Relaxed structures: amorphous SiO2/HfO2 with an oxide layer of 75% In and 25% Sc

Each slab has the added oxide between SiO2 below and HfO2 above. Learned potentials melted, quenched and relaxed it. DFT then relaxed only its middle, for up to 12 steps.

A slab (Hf24In6O108Sc2Si24), relaxed in r2SCAN:
164
Lattice="10.5 0 0 0 10.5 0 0 0 29" pbc="T T F"
O 1.71 0.561 5.232
O 2.025 3.406 5.36
O 2.77 6.049 5.622
O 9.518 6.581 5.612
O 8.828 3.955 5.671
O 4.935 7.755 5.735
O 2.35 8.626 5.74
O 10.242 9.147 5.706
Si 1.447 2 5.953
O 10.325 1.927 6.076
Si 1.227 9.735 6.075
O 7.623 1.511 6.181
Si 3.375 7.465 6.19
Si 2.111 4.739 6.336
O 7.717 8.217 6.286
Si 8.882 2.516 6.448
Si 9.323 7.994 6.394
Si 9.522 5.212 6.454
Si 6.15 8.318 6.706
O 0.576 4.932 6.834
O 5.924 9.937 6.799
Si 6.875 0.625 7.347
O 2.175 1.933 7.41
O 3.033 4.495 7.631
O 1.116 10.161 7.665
O 8.635 5.38 7.822
O 3.365 7.484 7.816
O 9.944 7.774 7.9
O 8.842 2.826 8.045
O 5.944 7.46 8.086
O 8.086 10.448 8.192
O 5.98 1.523 8.339
Si 1.67 0.915 8.563
Si 8.258 4.146 8.797
Si 9.009 9.069 8.801
Si 4.543 7.228 8.905
O 6.67 3.954 9.02
Si 3.502 4.446 9.168
O 4.528 5.666 9.3
O 0.422 1.606 9.36
Si 5.821 2.655 9.458
O 4.284 3.074 9.488
O 2.732 0.515 9.69
O 7.981 8.215 9.729
O 10.001 9.764 9.85
O 9.018 4.442 10.173
O 2.346 4.541 10.3
O 4.439 7.878 10.4
Si 10.214 0.724 10.528
O 6.324 2.13 10.906
O 8.859 1.373 11.099
Si 7.606 8.652 11.244
O 6.907 10.1 11.242
Si 2.451 0.762 11.291
Si 7.338 1.107 11.632
Si 9.688 4.742 11.601
O 0.852 0.527 11.663
O 2.73 2.304 11.682
Si 2.044 3.78 11.719
O 10.101 6.317 11.745
O 0.424 3.727 11.819
Si 4.888 7.266 11.87
O 6.551 7.602 11.899
O 3.282 10.187 12.08
O 5.093 5.704 12.249
O 8.906 8.67 12.195
O 8.552 4.435 12.705
Si 9.918 7.534 12.842
O 2.574 4.454 13.07
O 4.05 7.899 13.098
O 7.291 1.29 13.236
Sc 6.946 5.767 13.191
O 0.798 8.272 13.187
Hf 2.529 9.15 13.616
In 4.313 4.021 13.922
O 6.298 3.997 13.86
O 9.054 6.89 14.05
In 8.105 3.121 14.291
O 2.813 0.419 14.621
O 6.382 6.954 14.708
In 7.302 0.125 15.029
O 8.855 1.487 15.338
O 5.319 10.348 15.253
O 2.772 8.168 15.414
Si 4.032 0.781 15.604
O 4.359 2.387 15.644
In 4.548 7.095 15.583
O 4.271 5.062 15.719
O 8.526 4.492 15.769
In 8.11 7.083 15.858
O 8.003 9.16 16.296
O 0.855 10.054 16.298
Sc 0.047 1.315 16.37
O 3.589 0.222 17.142
Hf 2.179 8.983 17.171
Hf 4.371 3.779 17.308
O 7.373 6.2 17.54
O 4.327 7.852 17.517
O 10.352 2.986 17.63
O 2.569 2.749 17.674
O 6.398 3.538 17.722
Hf 8.356 4.391 17.718
O 9.684 0.604 17.949
O 6.45 0.678 17.929
O 3.087 5.274 18.032
O 10.135 5.492 17.967
O 1.306 7.574 18.225
Hf 1.307 4.338 18.34
Hf 8.141 9.883 18.293
Hf 4.908 9.708 18.437
O 9.198 8.414 18.937
O 6.532 8.776 19.029
O 3.175 9 19.228
O 4.581 3.011 19.309
O 8.311 3.049 19.343
Hf 6.456 2.116 19.372
In 6.673 6.793 19.436
Hf 3.115 6.941 19.351
Hf 2.882 1.803 19.533
Hf 10.012 1.852 19.5
Hf 10.152 6.862 19.451
O 1.268 0.611 19.882
O 4.721 0.583 19.941
O 1.265 3.137 19.89
O 4.827 6.05 19.94
O 8.24 0.597 19.993
O 1.414 5.804 19.983
O 8.421 5.782 19.953
O 3.053 1.793 21.613
O 6.553 1.8 21.619
O 10.046 1.797 21.608
O 3.061 7.041 21.609
O 6.568 7.048 21.613
O 10.052 7.043 21.604
O 3.058 4.514 21.809
O 6.557 4.521 21.816
O 10.056 4.514 21.805
O 3.06 9.766 21.801
O 6.558 9.77 21.808
O 10.054 9.769 21.798
Hf 1.306 0.381 22.087
Hf 4.808 0.384 22.099
Hf 8.306 0.388 22.093
Hf 1.307 5.627 22.091
Hf 4.808 5.632 22.098
Hf 8.31 5.636 22.095
Hf 3.053 3.043 23.201
Hf 6.555 3.05 23.205
Hf 10.053 3.044 23.197
Hf 3.059 8.295 23.192
Hf 6.563 8.298 23.197
Hf 10.058 8.297 23.187
O 1.298 1.747 23.562
O 4.801 1.75 23.575
O 8.306 1.755 23.571
O 1.305 4.191 23.625
O 4.802 4.193 23.629
O 8.307 4.198 23.626
O 1.307 7 23.557
O 4.813 7.001 23.568
O 8.317 7.004 23.57
O 1.309 9.441 23.612
O 4.808 9.441 23.621
O 8.311 9.448 23.619

A slab (Hf24In6O108Sc2Si24), relaxed in r2SCAN:
164
Lattice="10.5 0 0 0 10.5 0 0 0 29" pbc="T T F"
O 8.546 9.016 5.128
O 9.991 1.163 5.325
O 8.214 6.169 5.358
O 1.482 3.083 5.753
O 9.409 3.753 5.771
Si 7.879 7.685 5.892
Si 9.007 10.452 5.88
O 6.736 4.058 5.954
O 2.165 5.665 6.037
O 6.249 7.796 6.047
O 7.59 0.715 6.096
Si 10.462 2.546 6.114
Si 8.198 4.75 6.201
O 3.49 7.952 6.34
O 4.088 3.887 6.374
Si 2.477 4.132 6.522
O 5.176 10.099 6.563
Si 4.969 8.501 6.785
Si 2.273 7.023 6.935
Si 5.566 3.624 7.002
O 0.841 7.789 6.984
Si 6.334 0.602 7.115
O 9.816 9.944 7.205
O 5.664 2.043 7.315
O 8.616 7.689 7.329
O 10.492 2.224 7.697
Si 10.016 8.405 7.706
O 8.33 4.993 7.818
O 2.137 4.033 8.106
O 5.89 4.426 8.401
O 4.992 8.235 8.374
O 6.987 0.029 8.48
O 2.608 6.528 8.46
Si 7.31 4.896 9.082
Si 2.492 5.138 9.247
Si 0.058 1.794 9.262
O 10.141 8.274 9.283
O 1.174 0.643 9.564
O 9.056 1.333 9.56
O 2.627 9.036 9.621
Si 4.181 8.523 9.735
Si 7.722 0.483 9.835
O 3.808 4.636 10.026
O 7.344 6.232 9.995
O 7.573 3.731 10.184
O 0.412 2.908 10.385
O 1.335 5.281 10.377
O 6.631 1.352 10.616
O 4.245 7.156 10.585
O 8.266 9.691 10.632
Si 1.726 10.01 10.587
Si 9.572 8.745 10.719
O 4.905 9.613 10.711
Si 6.812 2.805 11.302
Si 1.09 3.999 11.353
O 0.417 9.393 11.361
Si 3.993 4.242 11.587
Si 7.713 6.556 11.558
O 9.017 7.509 11.571
O 5.322 3.352 11.698
O 2.703 10.429 11.838
O 2.553 3.544 11.97
Si 4.755 7.036 12.111
O 6.367 7.154 12.229
Si 4.231 9.886 12.185
O 8.177 5.325 12.497
O 7.717 2.602 12.593
O 0.151 4.375 12.588
O 4.218 5.564 12.55
O 4.161 8.347 12.913
O 5.032 0.375 13.104
Si 9.485 5.127 13.437
O 9.92 6.524 14.072
Sc 8.462 1.918 14.193
O 10.279 0.865 14.476
O 9.152 4.017 14.625
O 7.474 0.331 14.79
In 1.783 1.097 14.881
O 3.49 2.243 14.919
Sc 5.138 0.606 15.028
O 3.176 10.105 15.25
O 2.63 6.792 15.283
In 0.684 7.205 15.475
In 3.942 8.185 15.738
O 5.872 2.328 16.011
In 4.228 3.735 16.04
In 9.091 10.356 15.993
O 5.582 9.356 16.175
O 0.909 2.561 16.343
O 5.303 5.412 16.272
O 8.599 2.081 16.529
Hf 9.754 3.755 16.525
O 0.15 9.013 16.552
O 0.193 5.565 16.703
Hf 6.839 2.178 17.694
O 8.06 4.333 17.773
O 4.827 7.517 17.843
O 7.946 10.405 17.837
O 2.907 3.807 17.947
Hf 6.133 5.749 18
O 2.622 0.435 18.081
O 7.456 7.434 18.053
Hf 6.158 9.178 18.105
Hf 1.514 2.179 18.238
O 2.096 7.568 18.153
O 5.546 0.674 18.297
O 5.662 3.72 18.385
In 1.271 5.555 18.433
Hf 1.188 9.394 18.39
O 0.029 3.548 18.648
O 0.09 0.738 18.661
O 10.039 8.909 19.464
Hf 8.886 0.226 19.607
Hf 8.857 4.169 19.638
O 4.872 5.776 19.632
O 10.003 5.917 19.553
Hf 3.634 7.465 19.57
Hf 3.975 0.538 19.709
O 8.057 2.164 19.725
Hf 4.038 3.865 19.73
Hf 8.677 7.411 19.666
O 4.847 9.165 19.729
O 2.365 2.252 20.092
O 2.421 5.651 20.12
O 7.516 5.669 20.111
O 2.31 9.237 20.119
O 7.539 9.201 20.119
O 4.909 2.178 20.29
O 3.477 0.439 21.755
O 8.729 0.441 21.764
O 3.476 3.943 21.757
O 8.726 3.944 21.764
O 3.478 7.441 21.755
O 8.728 7.44 21.763
O 0.949 0.446 21.955
O 6.201 0.448 21.955
O 0.948 3.946 21.952
O 6.2 3.947 21.955
O 0.95 7.445 21.954
O 6.202 7.447 21.957
Hf 2.063 2.197 22.24
Hf 7.315 2.197 22.247
Hf 2.064 5.696 22.24
Hf 7.316 5.697 22.249
Hf 2.065 9.196 22.24
Hf 7.317 9.197 22.248
Hf 4.728 0.445 23.34
Hf 9.981 0.445 23.347
Hf 4.729 3.946 23.341
Hf 9.981 3.945 23.346
Hf 4.729 7.446 23.342
Hf 9.981 7.445 23.346
O 3.434 2.194 23.71
O 8.685 2.197 23.72
O 3.436 5.697 23.712
O 8.686 5.697 23.722
O 3.435 9.194 23.713
O 8.687 9.193 23.721
O 0.627 2.197 23.768
O 5.875 2.196 23.768
O 0.628 5.695 23.767
O 5.875 5.695 23.769
O 0.627 9.197 23.767
O 5.875 9.198 23.768

A slab (Hf24In6O108Sc2Si24), relaxed in r2SCAN:
164
Lattice="10.5 0 0 0 10.5 0 0 0 29" pbc="T T F"
O 1.194 2.421 5.19
O 9.444 0.815 5.55
O 3.773 2.955 5.615
O 1.853 4.984 5.573
O 1.628 7.661 5.668
O 5.391 8.342 5.824
O 7.312 9.922 5.849
Si 2.246 3.444 5.908
O 3.962 6.274 5.894
O 5.031 0.62 5.964
Si 0.433 1.247 6.012
O 1.341 10.381 5.969
O 9.752 8.802 6.138
Si 2.404 6.354 6.263
O 6.418 5.698 6.395
Si 0.856 8.887 6.406
Si 5.823 9.786 6.438
Si 8.786 10.09 6.401
Si 4.861 2.137 6.522
O 6.269 3.005 6.534
Si 5.295 6.881 6.537
Si 6.443 4.4 7.387
O 0.125 1.775 7.515
O 2.088 3.343 7.507
O 2.34 6.485 7.892
O 1.108 8.76 8.004
O 8.699 10.322 8.017
O 4.353 1.982 8.073
O 5.27 7.155 8.139
O 5.719 9.681 8.066
O 5.158 4.375 8.383
O 7.704 4.504 8.418
Si 0.986 2.712 8.495
Si 1.553 7.498 8.905
Si 5.941 8.342 8.995
O 0.121 3.906 9.142
Si 4.613 3.078 9.231
O 7.542 8.432 9.354
O 0.305 6.648 9.45
Si 8.473 9.836 9.527
O 1.179 1.68 9.751
Si 7.966 4.35 10.041
O 3.304 3.492 10.086
Si 0.211 5.183 10.124
O 2.559 7.671 10.133
O 10.012 9.911 10.136
O 5.683 2.355 10.178
O 4.921 8.726 10.285
O 7.476 0.299 10.367
O 8.194 2.795 10.403
Si 0.797 0.36 10.643
O 2.279 10.114 10.595
O 9.199 5.205 10.657
Si 7.023 1.772 10.895
Si 3.296 8.891 10.865
O 6.806 4.984 11.019
O 1.396 4.933 11.21
Si 2.73 4.014 11.519
O 7.252 7.545 11.782
O 0.375 0.696 12.157
O 3.892 4.911 12.204
Si 7.171 6.016 12.233
O 6.765 1.778 12.445
O 3.606 8.738 12.433
In 5.586 8.389 12.498
O 2.412 2.941 12.644
O 8.405 5.612 13.215
O 5.824 6.083 13.231
In 1.055 1.838 13.62
Si 4.662 4.992 13.629
O 6.343 9.725 13.901
In 6.265 1.394 14.313
O 5.309 3.71 14.385
O 3.615 5.657 14.714
Si 8.567 6.233 14.716
O 0.308 3.438 14.848
O 7.805 7.656 14.831
In 1.451 5.291 14.94
O 10.164 6.507 15.044
O 8.21 1.617 15.156
Si 6.637 8.719 15.179
O 5.241 7.923 15.339
O 1.875 1.165 15.449
O 10 9.424 15.407
O 4.774 1.417 15.743
O 7.946 5.232 15.788
O 1.982 7.227 15.82
In 8.726 3.417 16.124
O 7.136 9.694 16.336
In 3.345 0.026 16.351
Hf 8.885 0.114 16.391
Sc 5.05 3.56 16.453
Hf 3.889 7.027 16.503
Hf 0.293 8.02 16.554
Sc 1.119 2.589 16.675
O 2.273 4.338 16.677
O 6.852 3.046 17.196
O 9.895 1.62 17.328
O 1.601 9.427 17.291
O 4.96 5.554 17.412
O 4.205 8.984 17.489
O 10.234 3.991 17.573
O 10.444 6.535 18.029
O 9.629 9.469 18.097
O 4.514 2.691 18.192
Hf 1.5 5.029 18.426
O 2.839 6.647 18.37
O 1.573 2.644 18.685
O 6.687 9.764 18.875
Hf 6.608 2.728 19.146
Hf 9.848 2.636 19.245
Hf 1.14 9.76 19.207
O 2.96 0.282 19.312
Hf 4.817 9.646 19.324
O 8.161 1.421 19.404
O 8.233 4.111 19.379
Hf 4.417 5.894 19.445
Hf 9.144 5.951 19.515
Hf 3.356 2.372 19.685
O 8.173 7.622 19.74
Hf 8.395 9.59 19.69
O 2.982 4.465 19.758
O 0.185 0.818 20.016
O 5.352 1.151 20.031
O 5.649 4.361 20.023
O 0.211 4.55 20.022
O 5.131 7.776 19.974
O 0.555 8.118 20.062
O 4.232 2.661 21.633
O 9.483 2.662 21.631
O 4.231 6.164 21.632
O 9.481 6.164 21.63
O 4.231 9.662 21.63
O 9.482 9.664 21.63
O 1.51 2.655 21.828
O 6.76 2.656 21.828
O 1.51 6.154 21.827
O 6.76 6.154 21.829
O 1.51 9.655 21.827
O 6.76 9.655 21.827
Hf 0.397 0.905 22.116
Hf 5.647 0.905 22.115
Hf 0.397 4.405 22.115
Hf 5.647 4.407 22.117
Hf 0.398 7.905 22.113
Hf 5.647 7.905 22.116
Hf 2.983 2.654 23.217
Hf 8.234 2.656 23.217
Hf 2.982 6.154 23.216
Hf 8.234 6.155 23.215
Hf 2.983 9.654 23.215
Hf 8.233 9.655 23.216
O 1.838 0.904 23.642
O 4.279 0.907 23.588
O 7.088 0.905 23.64
O 9.529 0.91 23.589
O 1.837 4.404 23.642
O 4.278 4.409 23.588
O 7.088 4.405 23.644
O 9.529 4.41 23.586
O 1.838 7.904 23.64
O 4.278 7.91 23.589
O 7.088 7.905 23.641
O 9.529 7.91 23.586

A slab (Hf24In6O108Sc2Si24), relaxed in r2SCAN:
164
Lattice="10.5 0 0 0 10.5 0 0 0 29" pbc="T T F"
O 4.05 3.231 5.24
O 6.595 4.036 5.312
O 1.349 4.02 5.492
O 7.47 6.649 5.503
O 6.12 1.372 5.649
O 3.249 5.728 5.722
O 5.039 7.69 5.658
Si 5.555 2.891 5.824
O 9.084 4.483 5.911
O 6.96 9.418 5.859
Si 2.902 4.169 5.972
Si 7.578 5.099 6.077
Si 6.583 7.89 6.139
O 8.576 0.774 6.331
Si 0.034 3.964 6.476
Si 3.808 7.034 6.487
Si 7.029 0.372 6.585
O 2.605 8.134 6.596
O 0.534 10.145 6.828
O 0.008 2.388 6.864
Si 9.966 0.881 7.141
O 5.448 2.96 7.431
Si 1.488 8.949 7.482
O 2.979 3.756 7.563
O 6.995 5.216 7.612
O 0.316 5.029 7.668
O 6.71 7.757 7.763
O 4.504 6.445 7.861
O 0.514 7.755 8.038
O 6.599 0.377 8.21
Si 6.077 6.374 8.33
Si 4.164 3.02 8.388
O 2.411 9.719 8.568
O 9.461 0.794 8.671
Si 0.559 6.25 8.679
O 3.743 1.508 8.796
Si 7.854 0.972 9.244
Si 2.822 0.443 9.536
O 7.52 2.473 9.629
O 4.571 3.767 9.743
O 9.767 5.994 9.669
O 1.847 6.101 9.668
O 6.212 6.047 9.887
O 1.56 1.308 10.152
In 6.768 4.173 10.491
O 8.018 0.06 10.621
O 0.246 3.63 10.566
O 3.748 10.372 10.724
Si 9.86 5.008 10.972
Si 0.715 2.227 11.178
Si 1.829 6.324 11.302
O 10.488 9.55 11.312
In 3.613 3.773 11.5
O 8.455 4.661 11.617
O 1.949 7.904 11.58
Si 9.234 0.026 11.668
O 9.958 1.484 11.863
O 0.415 5.807 11.938
O 3.067 5.592 11.985
O 5.508 3.625 12.283
Si 1.135 9.037 12.344
Si 3.825 10.266 12.324
O 1.903 2.581 12.38
O 4.526 8.823 12.696
O 2.25 10.128 12.809
O 4.589 0.984 13.027
O 8.684 9.996 13.12
O 0.339 8.567 13.698
Sc 5.255 2.648 13.911
Si 4.208 8.016 14.022
Si 1.716 2.644 14.082
Si 9.281 8.864 14.117
O 8.41 7.514 14.221
O 0.856 3.954 14.329
O 2.858 7.16 14.26
O 0.994 1.32 14.646
O 3.273 2.702 14.705
O 5.46 7.243 14.707
O 6.382 4.275 14.925
Hf 7.183 6.192 15.018
O 6.469 9.693 15.228
O 3.901 9.107 15.285
O 9.427 9.488 15.646
O 8.191 1.409 15.678
O 8.718 5.157 15.821
O 5.741 1.685 15.901
Si 6.891 0.496 16.037
In 0.239 4.9 15.977
Hf 2.354 7.896 16.038
In 10.247 1.134 16.202
In 7.677 3.382 16.291
O 0.587 7.006 16.295
In 3.691 1.562 16.485
Hf 5.445 8.644 16.629
O 6.783 7.027 16.897
O 1.434 9.448 17.047
O 1.878 4.462 17.116
O 9.706 3.022 17.229
O 3.72 7.243 17.329
Hf 10.11 8.491 17.293
O 1.81 1.557 17.4
O 4.235 10.255 17.507
O 6.959 10.27 17.534
O 9.114 6.856 18.059
O 9.77 10.461 18.139
O 4.098 3.013 18.177
O 7.216 3.388 18.34
Hf 2.05 3.475 18.689
Hf 1.279 0.248 18.86
Hf 7.199 6.813 18.897
O 5.606 8.27 18.92
Hf 9.313 3.263 19.23
O 0.545 8.255 19.173
Sc 8.002 10.4 19.239
O 0.407 4.676 19.345
O 5.657 5.518 19.312
Hf 4.007 6.767 19.295
O 0.541 2.066 19.439
Hf 5.566 3.236 19.425
Hf 4.57 10.198 19.45
O 5.801 1.254 19.684
Hf 10.261 6.509 19.652
O 2.954 0.996 19.793
O 2.986 5.085 19.834
O 8.401 5.239 19.89
O 8.102 8.431 19.872
O 3.204 8.576 19.916
O 8.386 1.646 19.967
O 4.328 3.275 21.532
O 9.577 3.276 21.527
O 4.325 6.773 21.526
O 9.575 6.775 21.52
O 4.33 10.279 21.531
O 9.579 10.28 21.525
O 1.797 3.276 21.726
O 7.046 3.273 21.725
O 1.794 6.776 21.715
O 7.045 6.775 21.714
O 1.8 10.278 21.725
O 7.047 10.274 21.722
Hf 2.914 1.528 22.016
Hf 8.163 1.525 22.009
Hf 2.911 5.027 22.01
Hf 8.161 5.025 22.004
Hf 2.911 8.525 22.007
Hf 8.161 8.524 22.002
Hf 0.322 3.276 23.115
Hf 5.575 3.274 23.117
Hf 0.322 6.775 23.107
Hf 5.574 6.773 23.11
Hf 0.325 10.275 23.113
Hf 5.576 10.272 23.116
O 1.468 1.526 23.54
O 4.277 1.528 23.496
O 6.72 1.522 23.536
O 9.526 1.528 23.487
O 1.467 5.028 23.534
O 4.276 5.028 23.487
O 6.719 5.026 23.531
O 9.524 5.031 23.483
O 1.469 8.522 23.532
O 4.277 8.524 23.482
O 6.721 8.521 23.532
O 9.526 8.526 23.477

A slab (Hf24In6O108Sc2Si24), relaxed in r2SCAN:
164
Lattice="10.5 0 0 0 10.5 0 0 0 29" pbc="T T F"
O 5.556 5.339 5.335
O 2.915 6.08 5.362
O 3.831 10.454 5.374
O 4.749 7.971 5.456
O 6.627 9.704 5.478
O 1.243 9.675 5.609
Si 4.431 6.442 5.84
O 7.293 3.114 5.887
O 9.223 9.119 5.877
Si 5.069 9.499 5.914
O 1.045 4.351 5.996
O 0.517 7.113 5.994
Si 2.395 0.167 6.173
O 1.891 1.73 6.227
O 9.864 2.401 6.298
Si 6.113 4.17 6.333
Si 1.555 5.878 6.251
Si 0.204 8.68 6.386
Si 7.862 9.688 6.555
Si 0.844 2.901 6.732
O 4.822 3.277 6.806
Si 8.362 2.306 6.864
O 8.015 0.734 7.044
O 4.457 6.346 7.454
O 5.171 9.845 7.513
O 6.718 4.893 7.672
O 2.683 10.059 7.659
O 1.917 5.953 7.832
O 7.599 8.615 7.77
O 0.293 8.938 7.993
O 8.348 3.036 8.335
O 0.941 3.118 8.345
Si 4.509 2.993 8.385
Si 3.371 5.82 8.517
Si 4.021 10.445 8.495
O 3.85 1.557 8.584
Si 7.117 3.914 8.916
O 3.652 4.265 8.935
O 5.88 2.953 9.246
Si 7.631 8.721 9.402
Si 0.189 8.852 9.598
Si 0.879 3.352 9.934
O 3.184 6.642 9.931
O 7.159 7.303 9.988
O 9.131 8.978 9.964
O 4.162 9.846 9.969
O 6.744 9.911 10.014
O 7.6 4.749 10.182
O 1.411 4.833 10.164
O 0.633 7.423 10.322
O 1.037 10.028 10.284
O 1.705 2.1 10.562
Si 1.793 6.283 10.715
O 9.987 3.42 10.825
Si 7.182 6.071 11.008
Si 5.442 10.159 10.957
Si 1.175 0.758 11.335
O 5.379 1.152 11.508
O 5.67 5.868 11.55
O 10.182 1.123 11.909
O 3.875 3.828 12.222
O 5.427 9.076 12.171
Si 10.016 2.697 12.284
O 1.605 6.155 12.32
O 8.213 6.208 12.261
O 2.09 0.443 12.598
In 10.136 6.963 12.618
Si 5.038 4.899 12.664
Sc 4.935 2.169 13.093
O 0.822 3.166 13.218
O 6.22 3.926 13.276
O 8.899 2.944 13.416
O 3.206 8.719 13.609
O 10.276 8.747 13.594
Si 4.732 9.233 13.634
O 4.234 5.717 13.79
Hf 2.461 4.296 13.876
O 4.953 0.348 14.076
In 7.966 4.77 14.2
Hf 1.622 9.787 14.202
O 9.898 5.731 14.304
O 3.872 3.043 14.703
O 5.497 8.497 14.864
O 10.496 0.592 14.959
O 2.054 5.735 15.139
Hf 10.382 2.523 15.187
O 6.776 6.022 15.545
In 9.285 9.346 15.465
Sc 4.671 6.619 15.557
O 1.626 3.263 15.675
O 2.661 10.467 15.739
Hf 0.426 6.502 15.837
O 1.001 8.436 15.85
O 8.829 3.701 15.915
In 5.619 0.001 16.035
O 7.687 0.163 15.97
O 8.905 7.307 16.29
Hf 3.547 3.186 16.733
O 3.421 7.435 16.691
Si 7.497 6.723 16.847
O 4.494 4.904 17.035
O 5 1.85 17.201
Hf 2.616 9.103 17.175
O 10.168 2.119 17.471
O 0.054 5.371 17.485
O 4.543 9.62 17.548
O 6.558 7.768 17.647
O 9.65 9.469 17.568
In 8.537 0.708 17.868
Hf 8.927 3.91 17.909
O 7.592 5.482 17.99
O 2.344 2.918 18.364
O 7.566 2.604 18.523
O 1.57 7.634 18.602
O 1.663 10.433 18.659
O 6.935 0.057 18.928
In 5.454 5.512 18.863
Hf 0.925 1.85 19.111
Hf 5.726 1.863 19.15
Hf 5.627 9.044 19.096
Hf 0.175 9.093 19.174
Hf 0.738 5.92 19.254
O 4.885 3.671 19.62
O 10.191 3.864 19.582
O 9.848 0.423 19.724
O 9.828 7.191 19.688
O 4.716 7.271 19.663
O 4.589 0.29 19.762
O 0.645 2.026 21.312
O 5.896 2.026 21.31
O 0.647 5.526 21.314
O 5.897 5.527 21.312
O 0.65 9.021 21.317
O 5.897 9.024 21.313
O 3.369 2.034 21.506
O 8.618 2.025 21.504
O 3.368 5.536 21.508
O 8.619 5.529 21.508
O 3.369 9.031 21.507
O 8.621 9.025 21.507
Hf 4.484 0.282 21.794
Hf 9.735 0.276 21.795
Hf 4.484 3.785 21.794
Hf 9.734 3.777 21.795
Hf 4.486 7.283 21.796
Hf 9.738 7.277 21.799
Hf 1.899 2.032 22.896
Hf 7.146 2.025 22.895
Hf 1.898 5.533 22.9
Hf 7.149 5.526 22.897
Hf 1.901 9.03 22.901
Hf 7.15 9.025 22.897
O 0.603 0.282 23.27
O 3.045 0.283 23.319
O 5.851 0.28 23.269
O 8.294 0.276 23.319
O 0.603 3.782 23.27
O 3.045 3.784 23.32
O 5.852 3.78 23.268
O 8.294 3.774 23.318
O 0.607 7.277 23.275
O 3.05 7.284 23.327
O 5.857 7.278 23.27
O 8.299 7.278 23.325

A slab (Hf24In6O108Sc2Si24), relaxed in r2SCAN:
164
Lattice="10.5 0 0 0 10.5 0 0 0 29" pbc="T T F"
O 7.792 6.409 5.473
O 9.318 0.576 5.587
O 6.5 4.325 5.626
O 5.131 6.697 5.582
O 0.735 9.336 5.611
O 4.4 3.028 5.664
O 9.634 3.344 5.757
O 1.735 3.892 5.849
O 7.236 1.981 5.912
O 2.828 7.731 5.87
Si 6.416 5.857 6.048
O 10.344 5.91 5.965
Si 8.843 1.992 6.247
Si 5.953 2.95 6.228
O 9.013 8.357 6.227
Si 9.833 9.723 6.323
Si 0.259 4.372 6.368
Si 9.035 6.769 6.429
Si 2.049 9.017 6.468
Si 3.193 3.701 6.577
O 2.794 10.474 6.576
Si 3.943 6.858 6.684
O 3.531 5.275 7.058
O 3.059 2.506 7.699
O 6.294 5.914 7.677
O 9.304 1.963 7.816
O 5.747 2.725 7.817
Si 2.815 0.906 7.928
O 4.352 7.884 7.92
O 9.842 10.011 7.923
O 0.318 4.396 7.995
O 8.743 6.346 8.002
O 1.593 8.544 7.951
O 1.346 0.961 8.619
Si 10.226 0.905 8.65
O 3.918 0.04 8.814
Si 7.461 5.685 8.779
O 7.516 4.09 9.096
Si 4.172 8.933 9.162
Si 6.295 3.038 9.283
O 2.721 4.571 9.306
Si 1.13 4.902 9.306
O 1.065 6.486 9.421
Si 1.442 8.05 9.493
O 6.659 1.651 9.978
O 5.551 8.797 10.006
O 5.18 3.871 10.095
O 7.197 6.63 10.063
O 2.935 8.413 10.079
O 9.649 0.928 10.191
O 0.323 8.658 10.421
Si 3.793 4.518 10.501
O 0.611 4.166 10.68
Si 6.656 7.938 10.826
O 4.017 6.027 11.082
O 7.739 9.03 11.38
O 3.1 3.57 11.615
In 10.194 10.072 11.626
Hf 7.184 0.878 11.685
Si 1.509 3.681 11.943
O 5.974 7.317 12.229
O 1.079 2.183 12.373
Si 4.41 6.788 12.453
O 6.907 2.572 12.595
O 5.81 10.434 12.697
O 3.688 8.08 13.05
O 8.697 0.228 13.111
O 1.471 4.788 13.139
O 1.203 10.158 13.095
Si 1.553 1.184 13.577
O 4.09 5.669 13.645
In 7.236 8.917 13.592
O 7.537 4.933 13.717
O 3.176 1.296 13.864
In 4.157 9.918 13.867
Si 7.185 3.376 13.973
O 8.416 7.396 14.094
Si 2.563 5.27 14.246
O 8.468 2.68 14.643
Si 7.816 6.1 14.84
O 0.694 1.598 14.854
O 2.136 6.668 14.919
Hf 9.334 0.978 14.991
O 5.909 3.294 15.015
In 1.022 8.399 15.025
O 5.768 9.101 15.104
O 2.786 4.104 15.348
In 4.082 2.397 15.445
O 2.887 9.24 15.436
O 9.866 9.512 15.409
O 6.332 6.328 15.557
Sc 4.397 7.376 15.559
O 8.823 5.577 15.993
O 8.367 0.715 16.761
O 4.215 0.75 16.817
In 6.125 4.611 16.938
O 4.088 5.98 16.982
O 0.962 8.402 17.23
O 0.967 0.401 17.324
O 0.895 3.205 17.301
O 4.415 3.363 17.319
O 0.953 5.707 17.278
O 4.493 8.503 17.313
O 7.939 8.589 17.34
Sc 6.213 9.667 17.283
O 7.893 3.505 17.375
Hf 9.74 4.501 17.471
Hf 2.708 9.834 17.529
Hf 2.586 4.543 17.598
Hf 9.72 9.741 17.587
O 6.248 0.724 18.541
O 6.279 6.021 18.513
Hf 7.904 1.993 18.727
Hf 0.926 1.835 18.799
Hf 4.533 1.902 18.781
O 9.477 5.995 18.793
Hf 0.932 7.077 18.78
Hf 4.447 7.095 18.793
Hf 7.853 7.252 18.838
O 2.816 0.731 19.007
O 9.597 0.731 18.996
O 2.707 5.952 19.095
O 2.667 3.244 19.218
O 9.699 3.252 19.224
O 2.679 8.491 19.172
O 9.746 8.476 19.242
O 6.162 3.127 19.318
O 6.146 8.475 19.261
O 0.932 2.076 20.906
O 4.429 2.077 20.906
O 7.93 2.078 20.907
O 0.931 7.327 20.898
O 4.432 7.328 20.898
O 7.933 7.328 20.899
O 0.932 4.603 21.096
O 4.428 4.603 21.093
O 7.93 4.604 21.095
O 0.931 9.855 21.096
O 4.436 9.856 21.095
O 7.935 9.857 21.092
Hf 2.68 3.486 21.388
Hf 6.179 3.488 21.385
Hf 9.68 3.488 21.387
Hf 2.684 8.74 21.378
Hf 6.185 8.74 21.379
Hf 9.682 8.739 21.381
Hf 0.932 0.823 22.489
Hf 4.434 0.823 22.489
Hf 7.933 0.824 22.489
Hf 0.933 6.075 22.483
Hf 4.431 6.076 22.481
Hf 7.931 6.076 22.483
O 2.679 2.116 22.864
O 6.177 2.12 22.862
O 9.683 2.118 22.862
O 2.682 4.926 22.913
O 6.179 4.93 22.907
O 9.68 4.928 22.91
O 2.68 7.368 22.851
O 6.182 7.371 22.853
O 9.684 7.369 22.855
O 2.684 10.174 22.909
O 6.186 10.177 22.911
O 9.68 10.175 22.913
